Relaxed structures from a DFT study of a Si dangling bond (backed by three O) near the interface of nitrided SiO2 on Si(110)

They can include metastable forms and reference structures, such as a clean host or a free molecule. Learned potentials proposed many of the starting structures, and made any amorphous part.

A periodic cell (H7N16O136Si310, charge -1), relaxed in HSE06:
469
Lattice="10.8886 11.5491 0 -10.8886 11.5491 0 -0.726 -0.4287 31.4864" pbc="T T T"
Si 1.333 7.777 0.548
Si 1.33 19.324 0.532
Si 2.542 5.649 0.693
Si 2.539 17.198 0.688
Si -4.207 7.492 0.944
Si 6.683 7.491 0.941
Si -8.074 9.531 0.891
Si 2.817 9.535 0.895
Si -4.349 11.329 0.934
Si 6.54 11.324 0.938
Si -3.147 13.316 0.87
Si 7.739 13.312 0.874
Si -2.92 17.061 0.944
Si -2.923 5.512 0.951
Si 7.97 9.447 1.05
Si -9.632 11.347 0.995
Si 1.259 11.351 0.998
Si 1.083 3.867 1.094
Si -2.922 9.45 1.052
Si -8.536 13.442 1.071
Si 2.36 13.443 1.077
Si 1.085 15.412 1.099
Si -4.382 15.247 1.173
Si 6.507 15.245 1.178
Si -0.102 7.617 2.611
Si -0.1 19.164 2.605
Si -1.571 1.775 2.7
Si 3.835 5.712 2.741
Si -1.57 13.328 2.699
Si 3.831 17.26 2.739
Si -1.532 5.716 2.826
Si -1.532 17.264 2.823
Si -0.285 3.749 2.936
Si -5.586 7.539 2.859
Si 5.307 7.539 2.858
Si -6.926 9.473 2.905
Si -1.521 9.496 2.916
Si 3.966 9.473 2.908
Si -5.669 11.427 2.878
Si -0.155 11.421 2.887
Si 5.222 11.425 2.882
Si 10.734 11.418 2.886
Si -7.095 13.323 2.945
Si -0.282 15.299 2.94
Si -1.52 21.042 2.915
Si 3.796 13.321 2.951
Si -5.782 15.288 2.991
Si 5.104 15.288 2.993
Si 2.491 5.671 4.685
Si 1.14 7.588 4.655
Si -2.91 13.357 4.675
Si 7.978 13.356 4.676
Si 2.49 17.22 4.686
Si 1.139 19.137 4.652
Si 1.151 3.726 4.79
Si -2.909 5.682 4.753
Si -4.272 7.579 4.793
Si 6.618 7.578 4.794
Si -8.377 9.49 4.755
Si -2.913 9.499 4.808
Si 2.513 9.49 4.756
Si 7.978 9.498 4.808
Si -9.733 11.421 4.825
Si -4.262 11.438 4.759
Si 1.156 11.421 4.826
Si 6.629 11.437 4.762
Si -4.273 15.294 4.783
Si 1.151 15.275 4.795
Si 6.615 15.294 4.783
Si -2.908 17.232 4.752
Si -8.396 13.343 4.867
Si 2.493 13.343 4.87
Si -1.568 1.812 6.634
Si 3.872 5.657 6.621
Si -0.207 7.586 6.621
Si -1.568 13.361 6.634
Si 3.872 17.207 6.621
Si -0.207 19.135 6.619
Si -0.205 3.735 6.698
Si -1.561 5.659 6.681
Si -5.656 7.581 6.686
Si 5.233 7.581 6.685
Si -7.01 9.507 6.675
Si -1.571 9.503 6.727
Si 3.879 9.507 6.676
Si -5.636 11.428 6.686
Si -0.219 11.427 6.718
Si 5.253 11.428 6.687
Si 10.67 11.427 6.718
Si -6.989 13.36 6.737
Si 3.9 13.359 6.739
Si -5.633 15.292 6.698
Si -0.206 15.284 6.701
Si 5.256 15.292 6.699
Si -1.561 17.209 6.681
Si -1.57 21.052 6.727
Si 1.165 3.732 8.602
Si -2.921 5.664 8.608
Si 2.518 5.66 8.554
Si -4.293 7.579 8.606
Si 1.157 7.585 8.556
Si 6.596 7.579 8.606
Si -8.373 9.511 8.592
Si -2.933 9.503 8.639
Si 2.515 9.511 8.592
Si 7.956 9.502 8.639
Si -9.729 11.436 8.621
Si -4.288 11.43 8.62
Si 1.16 11.436 8.621
Si 6.602 11.43 8.622
Si -8.362 13.357 8.645
Si -2.928 13.358 8.569
Si 2.527 13.357 8.647
Si 7.96 13.357 8.57
Si -4.281 15.289 8.61
Si 1.165 15.281 8.604
Si 6.608 15.289 8.611
Si -2.921 17.213 8.607
Si 2.518 17.209 8.555
Si 1.157 19.134 8.556
Si -1.559 1.807 10.494
Si -0.198 3.732 10.51
Si -1.556 5.663 10.53
Si 3.871 5.661 10.484
Si -5.659 7.585 10.515
Si -0.196 7.589 10.503
Si 5.23 7.585 10.515
Si -7.016 9.509 10.515
Si 3.872 9.509 10.516
Si -11.09 11.433 10.535
Si -0.202 11.433 10.535
Si -1.56 13.357 10.494
Si -5.652 15.288 10.515
Si -0.198 15.282 10.512
Si 5.236 15.288 10.515
Si -1.557 17.212 10.531
Si 3.871 17.21 10.484
Si -0.196 19.137 10.503
Si -1.562 9.509 10.553
Si -5.651 11.429 10.553
Si 5.238 11.429 10.554
Si -7.004 13.357 10.565
Si 3.885 13.357 10.566
Si -1.562 21.058 10.553
Si 1.161 3.727 12.425
Si -2.933 5.67 12.449
Si 2.514 5.665 12.406
Si -4.29 7.595 12.425
Si 1.155 7.592 12.439
Si 6.599 7.595 12.425
Si -8.365 9.516 12.443
Si 2.524 9.516 12.443
Si 7.954 13.349 12.406
Si -2.934 13.35 12.406
Si -4.282 15.279 12.416
Si 1.16 15.276 12.427
Si 6.607 15.279 12.415
Si -2.933 17.219 12.449
Si 2.514 17.214 12.406
Si 1.154 19.141 12.439
Si -2.923 9.511 12.48
Si 7.965 9.511 12.48
Si -9.729 11.435 12.454
Si -4.287 11.433 12.483
Si 1.16 11.436 12.454
Si 6.601 11.432 12.483
Si -8.361 13.348 12.49
Si 2.527 13.348 12.491
Si -1.602 1.781 14.336
Si -0.271 3.72 14.284
Si 3.918 5.664 14.292
Si -5.632 7.61 14.346
Si 5.257 7.61 14.347
Si -6.976 9.544 14.347
Si 3.912 9.543 14.348
Si -1.602 13.332 14.337
Si -5.663 15.265 14.308
Si -0.27 15.271 14.286
Si 5.224 15.265 14.306
Si 3.917 17.214 14.292
Si -1.578 5.668 14.379
Si -0.21 7.595 14.373
Si -1.561 9.521 14.409
Si -11.104 11.435 14.359
Si -0.216 11.436 14.359
Si -7.005 13.332 14.431
Si 3.883 13.331 14.432
Si -1.579 17.217 14.381
Si -0.211 19.143 14.373
Si -1.562 21.07 14.409
Si -5.596 11.433 14.46
Si 5.292 11.433 14.461
Si 1.114 3.736 16.137
Si 2.493 5.628 16.134
Si 1.113 15.286 16.141
Si 2.491 17.179 16.134
Si -4.204 7.637 16.221
Si 1.273 7.615 16.202
Si 6.684 7.636 16.221
Si -8.348 9.576 16.239
Si 2.541 9.576 16.241
Si -4.305 15.25 16.196
Si 6.584 15.248 16.193
Si 1.27 19.166 16.203
Si -2.976 5.648 16.287
Si -9.812 11.423 16.319
Si 1.076 11.422 16.318
Si -2.945 13.347 16.276
Si 7.943 13.344 16.274
Si -8.471 13.364 16.298
Si 2.417 13.365 16.299
Si -2.974 17.197 16.291
Si -2.816 9.525 16.411
Si 8.073 9.523 16.412
Si -4.278 11.39 16.465
Si 6.609 11.387 16.466
Si 3.92 5.642 17.95
Si 3.922 17.192 17.947
Si -5.678 7.572 17.991
Si 5.21 7.569 17.992
Si -0.169 3.783 18.062
Si -1.453 5.718 18.061
Si 0.006 7.516 18.136
Si -5.669 15.266 18.08
Si -0.166 15.334 18.07
Si 5.218 15.266 18.075
Si -1.453 17.267 18.068
Si 0.006 19.065 18.139
Si -1.57 1.882 18.166
Si -7.103 9.392 18.223
Si 3.785 9.389 18.225
Si -7.153 13.336 18.231
Si 3.735 13.335 18.232
Si -1.571 13.434 18.17
Si -0.265 -0.055 18.3
Si -5.815 11.458 18.335
Si -0.265 11.498 18.299
Si 5.073 11.455 18.338
Si -1.405 9.392 18.366
Si -1.409 20.94 18.37
O 0.917 3.979 19.297
O 0.925 15.525 19.299
O -4.574 15.565 19.303
O 6.315 15.569 19.299
H -2.437 1.948 19.375
O 3.193 5.829 19.413
O -8.139 8.911 19.424
O 2.741 8.912 19.421
H -2.439 13.496 19.378
O 3.201 17.38 19.412
O -4.977 7.482 19.469
O 5.913 7.47 19.465
O -10.19 11.813 19.592
O 0.701 11.812 19.587
O -1.823 5.943 19.676
N 0.65 7.102 19.748
O -2.267 9.046 19.731
O -1.822 17.498 19.677
N 0.654 18.651 19.745
O -2.274 20.605 19.731
O -5.278 11.958 19.862
O 5.608 11.955 19.866
N -7.742 12.963 19.884
N 3.146 12.966 19.885
Si 1.854 8.079 20.52
Si 1.852 19.629 20.516
Si -9.242 12.608 20.623
Si 1.643 12.613 20.622
Si -0.612 6.353 20.716
Si -0.613 17.903 20.725
Si -6.286 12.846 20.829
Si 4.598 12.844 20.829
Si 1.033 3.928 20.919
Si 1.026 15.482 20.927
Si -4.905 15.593 20.901
Si 5.982 15.595 20.893
Si 3.438 5.694 21.012
Si -4.988 7.146 21.043
Si 5.907 7.144 21.044
Si 3.435 17.239 21.011
O -5.962 14.404 21.093
O 4.937 14.401 21.094
O 0.892 2.355 21.271
N -5.71 5.556 21.309
Si -2.357 8.478 21.255
O 0.891 13.905 21.269
N -5.711 17.104 21.306
Si -2.357 20.029 21.258
O 2.493 4.444 21.431
O 1.103 9.246 21.367
O 2.499 15.985 21.429
O 1.112 20.798 21.366
O -3.474 7.335 21.491
O -3.469 18.886 21.478
N -0.239 4.899 21.587
N -0.232 16.456 21.588
O -3.577 3.569 21.696
N 2.825 7.176 21.67
O -1.066 7.587 21.674
O -3.579 15.104 21.693
N 2.826 18.724 21.668
O -1.054 19.157 21.659
O -5.749 8.302 21.888
O 5.136 8.307 21.867
O -8.9 11.667 21.876
O 1.98 11.669 21.873
O -2.608 9.784 22.145
O 8.278 9.794 22.137
O -6.225 12.219 22.307
O 4.654 12.225 22.311
O -2.65 12.472 22.331
O 8.229 12.474 22.32
Si -9.188 10.225 22.504
Si 1.704 10.225 22.497
Si -3.099 2.438 22.783
Si -7.092 8.131 22.771
Si 3.808 8.135 22.772
Si -3.082 13.998 22.797
O -7.817 9.547 23.035
O 3.079 9.556 23.015
Si -2.849 11.04 23.113
Si 8.036 11.037 23.113
Si -0.897 4.523 23.152
Si -0.914 16.107 23.171
O -1.732 3.123 23.345
O -1.703 14.664 23.325
O -1.918 5.677 23.639
O -1.92 17.253 23.624
O -10.228 10.421 23.684
O 0.669 10.409 23.688
O -4.356 11.052 23.718
O 6.53 11.062 23.717
Si -5.376 12.317 23.685
Si 5.504 12.317 23.688
O -4.413 13.658 23.728
O 6.467 13.667 23.727
O 0.467 16.038 24.046
O 0.453 4.479 24.054
O -6.67 7.572 24.234
O 4.216 7.591 24.233
O -1.833 10.841 24.344
O 9.054 10.865 24.341
O -4.152 6.852 24.522
O -4.146 18.409 24.506
Si -0.344 10.602 24.898
O -6.471 12.218 24.886
O 4.418 12.225 24.895
Si -0.351 22.145 24.903
Si -2.746 6.157 24.95
Si -2.796 17.521 25.08
Si -5.574 6.991 25.28
Si 5.343 6.981 25.258
Si 0.9 5.157 25.442
O 0.771 6.791 25.425
Si 0.913 16.733 25.424
O 0.788 18.362 25.426
O -1.871 18.834 25.628
O 0.035 0.381 25.748
O -6.085 5.54 25.708
O 4.733 5.555 25.67
O -1.858 7.278 25.694
H -3.028 5.014 25.826
O -0.218 9.28 25.831
O 0.041 11.925 25.75
O 2.389 16.177 25.825
O -0.218 20.838 25.84
O 2.351 4.59 25.863
Si -0.429 19.243 26.127
Si -0.382 7.705 26.16
O -5.889 10.145 26.326
O 5.002 10.143 26.324
Si -6.749 11.489 26.305
Si 4.146 11.483 26.311
O -0.269 4.715 26.477
O -0.21 16.271 26.488
Si 3.802 4.702 26.619
Si 3.807 16.246 26.623
O 5.497 7.736 26.709
O -5.357 7.753 26.705
O -8.266 11.039 26.715
O 2.626 11.044 26.721
O -6.248 14.878 26.851
O 4.649 14.873 26.853
Si -0.441 0.767 27.24
Si -0.438 12.326 27.24
Si -5.271 9.179 27.445
Si 5.613 9.157 27.436
O -1.919 11.671 27.392
O 8.962 11.676 27.396
O -0.459 2.346 27.511
O -6.193 12.401 27.503
O 4.703 12.396 27.509
O -0.463 13.899 27.508
O 7.132 9.648 27.692
O -3.746 9.652 27.691
O -0.304 19.015 27.739
O -0.286 7.461 27.758
Si -0.195 15.451 27.848
Si -0.214 3.899 27.851
O 3.527 5.333 28.093
Si -8.99 10.705 28.142
Si 1.903 10.719 28.149
Si -6.05 13.877 28.102
Si 4.847 13.87 28.107
O 3.537 16.88 28.094
O -10.273 11.664 28.287
O 0.617 11.674 28.289
O -9.393 9.166 28.416
O 1.489 9.178 28.416
Si 8.193 10.643 28.37
Si -2.687 10.65 28.376
O 1.227 4.152 28.512
O 1.257 15.661 28.514
O -1.322 4.51 28.86
O -6.094 9.202 28.869
O 4.787 9.203 28.866
O -1.278 16.07 28.878
Si 0.666 19.412 28.95
Si 0.683 7.877 28.977
O -4.7 13.834 28.994
O 6.208 13.841 28.984
O -1.554 21.278 29.048
Si 2.289 5.206 29.131
O -1.551 9.726 29.051
O -7.252 14.275 29.089
O 3.65 14.271 29.096
Si 2.288 16.744 29.127
O 1.726 6.699 29.278
O -7.932 11.033 29.344
O 1.708 18.23 29.258
O 2.957 11.039 29.354
O -3.447 11.547 29.481
O 7.437 11.542 29.481
O -2.29 2.376 29.843
O -2.3 13.939 29.821
Si -3.642 13.076 29.982
Si 7.248 13.068 29.986
Si -6.9 9.989 30.053
Si 3.991 9.986 30.052
Si -1.773 3.843 30.257
Si -1.765 15.394 30.253
N -0.111 8.025 30.517
H -8.18 12.532 30.517
H 2.724 12.532 30.529
N -0.112 19.57 30.504
Si -1.218 9.34 30.576
Si -7.459 14.659 30.64
Si 3.436 14.662 30.645
Si -1.218 20.884 30.568
N 2.633 4.648 30.72
N 2.64 16.199 30.721
O -2.833 4.799 31.016
O 4.978 10.847 30.994
O -5.91 10.852 30.989
O -2.823 16.351 31.015
O -7.772 9.053 31.057
O 3.111 9.053 31.056
O -0.506 3.564 31.193
H -5.803 7.105 31.221
H 5.085 7.106 31.22
N -8.259 13.28 31.198
N 2.641 13.283 31.207
O -0.519 15.081 31.208
O -2.605 8.934 31.272
O -0.563 10.656 31.27
O -6.021 14.909 31.306
O 4.878 14.915 31.306
O -2.603 20.481 31.271
O -0.563 22.2 31.267
